Relaxed crystal structures

La4Zn2O (Pbam), relaxed in r2SCAN:
{"group": "Pbam", "cell": {"a": 7.485, "b": 13.221, "c": 3.897}, "sites": [["O", "2a", 0, 0, 0], ["Zn", "4h", 0.0854, 0.3321, 0.5], ["La", "4h", 0.2203, 0.0458, 0.5], ["La", "4g", 0.396, 0.3138, 0]]}

Zr4Zn2O (Pbam), relaxed in r2SCAN:
{"group": "Pbam", "cell": {"a": 7.447, "b": 10.688, "c": 3.274}, "sites": [["O", "2a", 0, 0, 0], ["Zn", "4h", 0.0599, 0.3664, 0.5], ["Zr", "4h", 0.1818, 0.0679, 0.5], ["Zr", "4g", 0.3661, 0.3061, 0]]}
